Relaxed surfaces of La2Y2O (P4/mmm)

Miller indices refer to the conventional cell with roughly a = 5.3 Å, c = 4.7 Å. A slab's termination, or an adsorbate's site, needn't be the most stable one. Unless it was free, the lattice is the bulk crystal's, which may come from another functional.

A (100) slab (4 La, 2 O and 4 Y atoms), relaxed in RPBE with the first 5 atoms held:
10
Lattice="4.6789 0 0 0 5.4631 0 0 0 23.8346" pbc="T T F"
Y 0 0 6.582
O 2.339 0 6.556
La 2.339 2.732 6.649
La 2.339 0 9.302
Y 0 2.732 9.302
Y 0 0 12.044
O 2.339 0 12.06
La 2.339 2.732 12.085
La 2.339 0 14.565
Y 0 2.732 14.771

A (100) slab with N added as an adsorbate (8 La, 1 N, 4 O and 8 Y atoms), relaxed in RPBE with the first 10 atoms held:
21
Lattice="4.6789 5.4631 0 -4.6789 5.4631 0 0 0 23.8346" pbc="T T F"
Y 0 0 6.582
La -2.339 2.732 6.649
La 2.339 2.732 6.649
O -2.339 5.463 6.556
Y 0 5.463 6.582
O 2.339 5.463 6.556
Y 0 2.732 9.302
La -2.339 5.463 9.302
La 2.339 5.463 9.302
Y 0 8.195 9.302
Y 0 0 12.066
La -2.339 2.731 12.098
O -2.339 5.449 12.146
Y 0 5.463 12.066
O 2.339 5.477 12.146
La 2.339 2.732 12.172
N -2.339 2.731 14.748
La -2.339 5.328 14.651
La 2.339 5.597 14.651
Y -0.122 2.731 14.904
Y 0.122 8.194 14.904

A (100) slab with N added as an adsorbate (8 La, 1 N, 4 O and 8 Y atoms), relaxed in RPBE with the first 10 atoms held:
21
Lattice="4.6789 5.4631 0 -4.6789 5.4631 0 0 0 23.8346" pbc="T T F"
Y 0 0 6.582
La -2.339 2.732 6.649
La 2.339 2.732 6.649
O -2.339 5.463 6.556
Y 0 5.463 6.582
O 2.339 5.463 6.556
Y 0 2.732 9.302
La -2.339 5.463 9.302
La 2.339 5.463 9.302
Y 0 8.195 9.302
Y 0 5.463 11.929
La -2.339 2.732 12.049
La 2.339 2.732 12.049
O -2.292 5.463 12.109
O 2.292 5.463 12.109
Y 0 0 12.196
La -2.18 5.463 14.609
La 2.18 5.463 14.609
N 0 0 14.777
Y 0 2.265 14.844
Y 0 8.661 14.844

A (111) slab with N added as an adsorbate (12 La, 1 N, 6 O and 12 Y atoms), relaxed in RPBE with the first 19 atoms held:
31
Lattice="7.1928 0 0 1.1057 13.0343 0 0 0 24.5766" pbc="T T F"
O 5.984 0.767 7.439
La 0.7 1.904 7.991
La 2.717 4.999 8.031
La 4.947 8.461 8.028
La 6.887 11.574 8.012
Y 4.253 1.865 8.148
Y 6.313 5.22 8.084
Y 3.298 11.557 8.169
Y 1.158 8.418 8.267
O 2.641 2.921 9.484
O 6.813 9.394 9.574
La 2.627 0.617 11.038
Y 6.224 0.617 11.038
La 4.701 3.843 10.997
Y 1.106 3.869 11.025
Y 3.18 7.134 11.038
La 6.777 7.134 11.038
La 1.659 10.425 11.08
Y 5.255 10.399 11.051
O 6.752 4.829 12.518
O 3.745 11.395 12.589
N 3.344 7.004 13.431
Y 5.151 5.861 13.807
Y 3.07 2.622 13.918
Y 2.109 12.407 13.897
La 1.488 5.855 13.983
Y 7.229 9.144 13.976
La 3.661 9.194 13.994
La 6.638 2.673 14.077
La 5.651 12.394 14.094
O 6.482 0.471 14.624

A (111) slab with N added as an adsorbate (12 La, 1 N, 6 O and 12 Y atoms), relaxed in RPBE with the first 19 atoms held:
31
Lattice="7.1928 0 0 1.1057 13.0343 0 0 0 24.5766" pbc="T T F"
O 5.984 0.767 7.439
La 0.7 1.904 7.991
La 2.717 4.999 8.031
La 4.947 8.461 8.028
La 6.887 11.574 8.012
Y 4.253 1.865 8.148
Y 6.313 5.22 8.084
Y 3.298 11.557 8.169
Y 1.158 8.418 8.267
O 2.641 2.921 9.484
O 6.813 9.394 9.574
La 2.627 0.617 11.038
Y 6.224 0.617 11.038
La 4.701 3.843 10.997
Y 1.106 3.869 11.025
Y 3.18 7.134 11.038
La 6.777 7.134 11.038
La 1.659 10.425 11.08
Y 5.255 10.399 11.051
O 6.753 4.867 12.502
O 3.72 11.236 12.653
Y 5.238 5.877 13.833
La 6.71 2.716 14.034
Y 7.22 8.958 14.021
La 3.566 9.171 13.968
Y 2.187 12.468 14.041
Y 3.09 2.699 14.063
La 1.429 5.873 14.059
La 5.671 12.356 14.239
N 2.801 0.658 14.568
O 6.489 0.541 14.658

A (111) slab (12 La, 6 O and 12 Y atoms), relaxed in RPBE with the first 19 atoms held:
30
Lattice="7.1928 0 0 1.1057 13.0343 0 0 0 24.5766" pbc="T T F"
O 5.984 0.767 7.439
La 0.7 1.904 7.991
La 2.717 4.999 8.031
La 4.947 8.461 8.028
La 6.887 11.574 8.012
Y 4.253 1.865 8.148
Y 6.313 5.22 8.084
Y 3.298 11.557 8.169
Y 1.158 8.418 8.267
O 2.641 2.921 9.484
O 6.813 9.394 9.574
La 2.627 0.617 11.038
Y 6.224 0.617 11.038
La 4.701 3.843 10.997
Y 1.106 3.869 11.025
Y 3.18 7.134 11.038
La 6.777 7.134 11.038
La 1.659 10.425 11.08
Y 5.255 10.399 11.051
O 6.744 4.874 12.504
O 3.724 11.35 12.593
Y 5.207 5.844 13.813
Y 3.071 2.709 13.911
Y 2.11 12.401 13.934
La 1.415 5.801 14.049
Y 7.248 9.048 13.989
La 3.649 9.27 14.039
La 6.669 2.684 14.067
La 5.668 12.363 14.091
O 6.471 0.462 14.658

A (001) slab (6 La, 3 O and 6 Y atoms), relaxed in r2SCAN+rVV10 with the first 5 atoms held:
15
Lattice="5.3598 0 0 0 5.3598 0 0 0 27.1719" pbc="T T F"
Y 0 0 12.433
Y 2.68 2.68 12.433
O 0 0 14.739
La 2.68 0 14.739
La 0 2.68 14.739
Y 2.68 2.68 7.789
Y 0 0 7.96
O 0 0 10.123
La 2.68 0 10.096
La 0 2.68 10.096
Y 2.68 2.68 17.026
Y 0 0 17.069
O 0 0 19.358
La 2.68 0 19.394
La 0 2.68 19.394

A (111) slab (20 La, 10 O and 20 Y atoms), relaxed in r2SCAN+rVV10:
50
Lattice="7.0714 0 0 1.0535 12.7987 0 0 0 30.2816" pbc="T T F"
La 2.669 4.918 9.205
La 4.85 8.285 9.221
La 0.784 1.958 9.263
Y 6.171 5.094 9.328
La 6.718 11.239 9.283
Y 3.225 11.361 9.378
O 5.959 0.71 9.47
Y 4.163 1.871 9.473
Y 1.116 8.211 9.485
O 2.585 2.894 10.753
O 6.665 9.196 10.791
Y 6.098 0.612 11.946
Y 3.105 7.014 12.048
La 2.558 0.616 12.229
Y 1.034 3.842 12.19
La 4.583 3.816 12.249
La 1.607 10.196 12.236
Y 5.112 10.215 12.203
La 6.632 7.003 12.252
O 6.634 4.756 13.732
O 3.632 11.169 13.716
Y 3.085 2.531 15.141
La 6.621 2.531 15.141
La 1.581 5.728 15.15
La 3.612 8.93 15.141
Y 7.147 8.93 15.141
Y 2.106 12.131 15.13
La 5.642 12.132 15.132
Y 5.117 5.73 15.152
O 6.607 0.305 16.549
O 3.591 6.692 16.566
La 1.587 1.246 18.033
La 5.616 7.664 18.046
La 7.662 10.857 18.029
Y 5.135 1.219 18.092
La 3.612 4.446 18.053
Y 2.111 7.646 18.078
Y 4.118 10.846 18.234
Y 7.143 4.45 18.335
O 3.585 2.168 19.529
O 7.63 8.665 19.49
Y 2.007 3.191 20.809
O 7.282 4.352 20.812
Y 6.107 9.65 20.797
Y 3.998 6.5 20.903
La 5.386 3.104 21.019
La 7.577 6.622 20.999
Y 1.052 12.766 20.953
La 3.501 0.144 21.077
La 2.373 9.576 21.061

A (100) slab (6 La, 3 O and 6 Y atoms), relaxed in r2SCAN+rVV10 with the first 5 atoms held:
15
Lattice="4.6128 0 0 0 5.3598 0 0 0 29.0396" pbc="T T F"
Y 0 0 13.18
O 2.306 0 13.18
La 2.306 2.68 13.18
La 2.306 0 15.86
Y 0 2.68 15.86
Y 0 0 7.749
O 2.306 0 7.772
La 2.306 2.68 7.866
La 2.306 0 10.485
Y 0 2.68 10.46
Y 0 0 18.537
O 2.306 0 18.531
La 2.306 2.68 18.554
La 2.306 0 21.012
Y 0 2.68 21.243

A (221) slab (12 La, 6 O and 12 Y atoms), relaxed in r2SCAN+rVV10 with the first 10 atoms held:
30
Lattice="7.5799 0 0 3.79 9.9737 0 0 0 25.2806" pbc="T T F"
O 3.79 0.693 11.326
La 5.685 5.68 11.326
La 9.475 5.68 11.326
Y 3.79 2.827 12.202
Y 7.58 2.827 12.202
O 3.79 4.96 13.079
La 5.685 9.947 13.079
La 9.475 9.947 13.079
Y 3.79 7.093 13.955
Y 7.58 7.093 13.955
La 5.823 7.313 8.016
La 9.337 7.313 8.016
Y 3.79 4.447 8.666
Y 7.58 4.351 8.772
O 7.58 2.236 9.036
La 1.96 1.22 9.499
La 5.62 1.22 9.499
O 7.58 6.494 9.587
Y 3.79 8.465 10.524
Y 7.58 8.466 10.715
La 1.955 4.233 14.722
La 5.625 4.233 14.722
O 3.79 9.223 14.873
Y 7.58 1.406 15.764
Y 3.79 1.405 15.857
O 7.58 3.563 16.225
La 5.558 8.466 16.536
La 9.602 8.466 16.536
Y 3.79 5.526 17.365
Y 7.58 5.16 17.505

A (111) slab (10 La, 5 O and 10 Y atoms), relaxed in r2SCAN+rVV10 with the first 10 atoms held:
25
Lattice="7.0714 0 0 3.0089 6.3993 0 0 0 28.8175" pbc="T T F"
O 2.558 1.624 12.212
Y 1.054 0.669 13.677
La 4.589 0.669 13.677
La 2.558 3.868 13.677
Y 6.094 3.868 13.677
O 9.629 6.113 15.141
Y 3.085 1.958 16.605
La 6.621 1.958 16.605
La 4.589 5.158 16.605
Y 8.125 5.158 16.605
La 5.612 1.551 7.759
La 3.791 4.419 7.759
Y 2.085 1.324 7.872
Y 7.107 4.512 7.975
O 5.596 3.553 9.335
Y 9.117 5.788 10.561
Y 4.043 2.567 10.734
La 7.598 2.597 10.768
La 5.583 5.77 10.768
O 6.586 4.181 18.049
O 3.21 2.038 19.154
Y 4.985 3.165 19.273
La 8.398 3.206 19.492
La 6.475 6.236 19.492
Y 9.993 6.344 19.535

A (101) slab (16 La, 8 O and 16 Y atoms), relaxed in r2SCAN+rVV10:
40
Lattice="7.0714 0 0 0 10.7196 0 0 0 29.625" pbc="T T F"
La 5.165 8.119 7.474
Y 1.632 7.961 7.998
O 5.129 9.728 8.98
La 3.203 0.162 9.498
La 3.223 5.21 9.535
Y 7.018 5.387 9.647
Y 6.922 10.71 9.685
Y 5.018 8.114 10.927
O 1.469 0.118 11.303
Y 5.019 2.762 11.331
O 1.457 5.402 11.349
La 1.526 8.087 11.267
La 1.338 2.761 11.546
Y 3.026 0.079 13.035
Y 3.013 5.404 13.061
La 6.516 5.545 13.081
La 6.536 10.624 13.095
O 4.514 0.06 14.801
Y 0.972 2.737 14.818
La 4.621 2.744 14.765
O 4.512 5.419 14.824
Y 0.983 8.097 14.807
La 4.406 8.104 14.86
La 2.511 0.185 16.544
La 2.491 5.264 16.53
Y 6.014 0.044 16.564
Y 6.001 5.439 16.59
La 0.618 8.12 18.079
O 0.498 0.042 18.276
O 0.486 5.478 18.322
Y 4.008 8.122 18.294
La 0.429 2.727 18.358
Y 4.009 2.754 18.698
Y 2.105 5.35 19.94
Y 2.009 0.027 19.978
La 5.824 5.522 20.127
La 5.804 10.57 20.09
O 3.898 4.368 20.645
Y 0.324 2.601 21.627
La 3.862 2.759 22.151

A (211) slab (24 La, 12 O and 24 Y atoms), relaxed in r2SCAN+rVV10:
60
Lattice="7.0714 0 0 2.1071 17.6208 0 0 0 28.4017" pbc="T T F"
La 0.641 2.78 7.901
Y 3.901 2.909 7.935
La 7.745 17.353 8.835
Y 4.236 17.461 8.832
O 2.476 4.165 8.933
Y 2.895 8.687 8.961
La 6.417 8.473 9.062
Y 1.037 5.606 9.868
La 5.943 14.372 9.886
La 4.514 5.591 10.02
Y 2.241 14.493 10.11
O 4.019 13.437 10.632
Y 5.945 2.56 10.846
O 6.557 6.952 10.946
Y 7.452 11.283 10.913
La 2.447 2.524 11.043
O 7.683 15.828 10.963
La 3.906 11.169 11.157
La 1.56 8.326 12.012
Y 6.1 17.155 12.008
La 2.567 17.226 12.064
Y 5.117 8.207 12.24
Y 4.139 14.079 12.918
Y 3.029 5.318 13.132
La 6.692 5.282 13.087
La 7.661 14.13 13.149
O 2.512 0.899 13.163
O 3.679 9.68 13.2
La 4.496 2.298 14.149
Y 0.994 2.273 14.243
Y 2.167 11.115 14.159
La 5.736 11.091 14.252
O 6.553 3.709 15.202
O 7.72 12.489 15.238
La 3.54 8.107 15.315
Y 7.203 8.071 15.27
La 4.678 16.88 15.252
Y 8.2 16.93 15.484
Y 5.115 5.181 16.162
La 2.701 13.783 16.338
La 1.601 5.062 16.39
Y 6.239 13.854 16.394
La 6.326 2.22 17.245
La 7.785 10.865 17.359
O 4.656 15.182 17.439
Y 2.78 2.105 17.488
O 3.675 6.436 17.456
Y 4.287 10.829 17.556
O 8.32 17.573 17.77
Y 3.027 16.516 18.292
La 5.718 7.797 18.382
Y 2.124 7.782 18.534
La 6.397 16.637 18.515
La 3.815 4.916 19.34
Y 7.338 4.701 19.441
O 7.757 9.224 19.468
Y 8.104 13.548 19.57
La 4.594 13.656 19.567
Y 6.331 10.48 20.467
La 2.52 10.608 20.501

A (211) slab (12 La, 6 O and 12 Y atoms), relaxed in r2SCAN+rVV10 with the first 13 atoms held:
30
Lattice="7.0714 0 0 1.0535 8.8104 0 0 0 28.4017" pbc="T T F"
O 2.558 0.902 12.074
Y 3.085 5.307 12.074
La 6.621 5.307 12.074
Y 1.054 2.289 13.137
La 4.589 2.289 13.137
O 6.621 3.677 14.201
La 3.612 8.082 14.201
Y 7.147 8.082 14.201
La 1.58 5.064 15.264
Y 5.116 5.064 15.264
Y 3.085 2.046 16.328
La 6.621 2.046 16.328
O 3.612 6.451 16.328
Y 3.038 8.65 7.949
La 6.589 8.484 7.973
La 4.792 5.633 8.784
Y 1.077 5.669 8.905
Y 6.22 2.545 9.819
O 6.637 6.956 9.969
La 2.658 2.458 10.123
Y 5.079 8.299 11.028
La 1.555 8.354 11.018
Y 2.023 7.819 17.298
La 5.614 7.817 17.271
O 6.619 0.355 18.402
Y 6.991 4.763 18.43
La 3.518 4.948 18.386
O 3.247 2.726 19.021
Y 5.067 1.674 19.301
La 1.378 1.621 19.463

A (212) slab (28 La, 14 O and 28 Y atoms), relaxed in r2SCAN+rVV10:
70
Lattice="7.0714 0 0 -1.0535 22.5508 0 0 0 27.2738" pbc="T T F"
La 5.785 3.169 7.547
Y 2.188 2.258 8.023
La -0.225 21.572 8.461
Y 3.062 21.755 8.634
La 3.854 10.414 8.904
O 5.688 4.779 8.982
Y 0.071 10.37 9.013
Y 5.198 18.504 9.309
La 1.617 18.571 9.29
Y 2.107 7.325 9.471
La 5.593 7.253 9.453
O 1.85 16.345 10.061
O 1.567 21.019 10.145
La 3.75 15.075 10.179
Y 0.09 15.144 10.327
Y 4.037 4.171 10.409
La 0.627 4.205 10.502
O 5.609 9.657 10.498
Y 6.109 1.044 10.739
La 2.594 1.012 11.105
Y 2.032 12.103 11.28
La 5.678 12.06 11.482
Y -0.003 20.407 11.783
La 3.569 20.402 11.762
O 5.551 14.637 11.865
O 2.596 3.557 12.089
La 0.534 9.003 12.11
Y 4.051 9.067 12.145
Y 1.997 17.174 12.375
La 5.546 17.278 12.602
Y 6.083 6.04 12.93
La 2.611 6.031 12.98
O 5.565 19.869 13.457
Y 1.054 2.927 13.637
La 4.589 2.927 13.637
La 0.527 14.203 13.637
Y 4.062 14.203 13.637
O 2.56 8.536 13.816
Y 2.042 22.366 14.344
La 5.514 22.374 14.293
La 2.579 11.127 14.672
Y 6.128 11.231 14.898
Y 4.073 19.338 15.129
O 6.582 2.298 15.184
La 0.519 19.402 15.164
O 2.574 13.769 15.409
Y 1.056 7.998 15.491
La 4.556 8.003 15.511
La 2.447 16.346 15.792
Y 6.093 16.303 15.993
La 6.585 4.843 16.169
Y 3.07 4.811 16.535
La 1.48 1.65 16.772
O 2.516 18.749 16.776
Y 5.141 1.684 16.865
Y 0.963 13.262 16.947
O 6.558 7.386 17.129
La 4.375 13.331 17.095
O 6.275 12.061 17.213
Y 6.018 21.081 17.803
La 2.532 21.153 17.821
La 6.508 9.835 17.983
Y 2.927 9.902 17.964
O 3.49 1.076 18.292
Y 0.982 18.036 18.261
La 4.271 17.991 18.369
Y 5.063 6.651 18.639
La 1.279 6.834 18.813
Y -0.081 3.597 19.251
La 3.394 2.686 19.727

A (112) slab (24 La, 12 O and 24 Y atoms), relaxed in r2SCAN+rVV10 with the first 26 atoms held:
60
Lattice="7.5799 0 0 0 17.7463 0 0 0 27.4614" pbc="T T F"
O 0 3.597 11.76
Y 0 8.034 11.76
Y 3.79 8.034 11.76
O 0 12.47 11.76
Y 0 16.907 11.76
Y 3.79 16.907 11.76
La 1.895 1.978 12.746
La 5.685 1.978 12.746
La 1.895 10.851 12.746
La 5.685 10.851 12.746
O 3.79 0.359 13.731
Y 0 4.796 13.731
Y 3.79 4.796 13.731
O 3.79 9.233 13.731
Y 0 13.669 13.731
Y 3.79 13.669 13.731
La 1.895 7.614 14.716
La 5.685 7.614 14.716
La 1.895 16.487 14.716
La 5.685 16.487 14.716
Y 0 1.558 15.701
Y 3.79 1.558 15.701
O 0 5.995 15.701
Y 0 10.432 15.701
Y 3.79 10.432 15.701
O 0 14.868 15.701
Y 0 5.354 7.907
Y 3.79 5.447 8.002
La 2.02 8.209 8.752
La 5.56 8.209 8.752
La 1.97 16.87 8.771
La 5.61 16.87 8.771
O 0 0.126 9.24
Y 3.79 2.316 9.694
Y 3.79 11.141 9.726
O 3.79 6.73 9.809
O 3.79 15.659 9.795
Y 0 2.247 9.917
Y 0 11.325 9.878
La 1.882 5.13 10.757
La 5.698 5.13 10.757
La 1.929 14.016 10.843
La 5.651 14.016 10.843
La 1.916 4.461 16.638
La 5.663 4.461 16.638
La 1.86 13.35 16.731
La 5.72 13.35 16.731
Y 0 7.312 17.536
Y 0 16.146 17.531
O 3.79 2.866 17.648
Y 3.79 7.322 17.718
Y 3.79 16.231 17.728
O 3.79 11.793 17.768
O 0 9.374 18.109
La 2.121 1.588 18.735
La 5.458 1.588 18.735
La 1.947 10.353 18.721
La 5.633 10.353 18.721
Y 3.79 13.206 19.455
Y 0 13.34 19.639

A (212) slab (14 La, 7 O and 14 Y atoms), relaxed in r2SCAN+rVV10 with the first 15 atoms held:
35
Lattice="7.0714 0 0 3.0089 11.2754 0 0 0 26.4428" pbc="T T F"
La 2.558 0.922 11.144
Y 6.094 0.922 11.144
O 2.558 3.469 11.975
Y 4.062 9.107 11.975
La 7.598 9.107 11.975
La 2.558 6.017 12.806
Y 6.094 6.017 12.806
Y 1.054 2.927 13.637
La 4.589 2.927 13.637
O 2.558 8.565 13.637
Y 6.094 11.113 14.468
La 9.629 11.113 14.468
O 6.621 2.385 15.299
La 4.589 8.023 15.299
Y 8.125 8.023 15.299
La 5.78 2.903 7.581
Y 2.216 2.089 7.98
La 3.814 10.192 8.667
Y 7.116 10.314 8.797
O 5.701 4.603 8.919
La 5.625 7.11 9.417
Y 2.122 7.166 9.367
O 5.61 9.646 10.312
Y 4.042 4.039 10.36
La 7.696 4.041 10.417
La 6.503 4.976 15.935
Y 3.082 4.936 16.106
Y 5.022 1.813 16.833
O 6.561 7.368 16.943
La 1.363 1.865 16.979
O 3.261 0.665 17.073
La 6.484 9.763 17.813
Y 2.946 9.734 17.88
Y 5.014 6.666 18.411
La 8.346 6.566 18.492

A (211) slab (12 La, 6 O and 12 Y atoms), relaxed in r2SCAN+rVV10 with the first 10 atoms held:
30
Lattice="7.0714 0 0 1.0535 8.8104 0 0 0 27.3383" pbc="T T F"
La 2.558 2.532 12.074
Y 6.094 2.532 12.074
O 6.621 6.937 12.074
La 1.58 8.325 13.137
Y 5.116 8.325 13.137
O 2.558 0.902 14.201
Y 3.085 5.307 14.201
La 6.621 5.307 14.201
Y 1.054 2.289 15.264
La 4.589 2.289 15.264
Y 5.968 5.842 7.848
La 2.506 5.891 8.029
La 0.746 2.81 8.866
Y 4.178 2.942 9.028
O 5.917 1.906 9.664
O 2.533 4.242 9.891
Y 3.308 8.562 9.913
La 6.804 8.463 10.09
Y 1.004 5.49 11.078
La 4.517 5.601 11.058
La 3.628 8.118 16.279
O 6.599 3.671 16.353
Y 7.178 8.122 16.48
Y 4.99 5.027 17.314
La 1.48 5.08 17.333
La 6.571 2.252 18.444
O 3.564 6.426 18.37
Y 2.993 1.93 18.492
La 5.44 7.662 19.429
Y 2.197 7.761 19.388
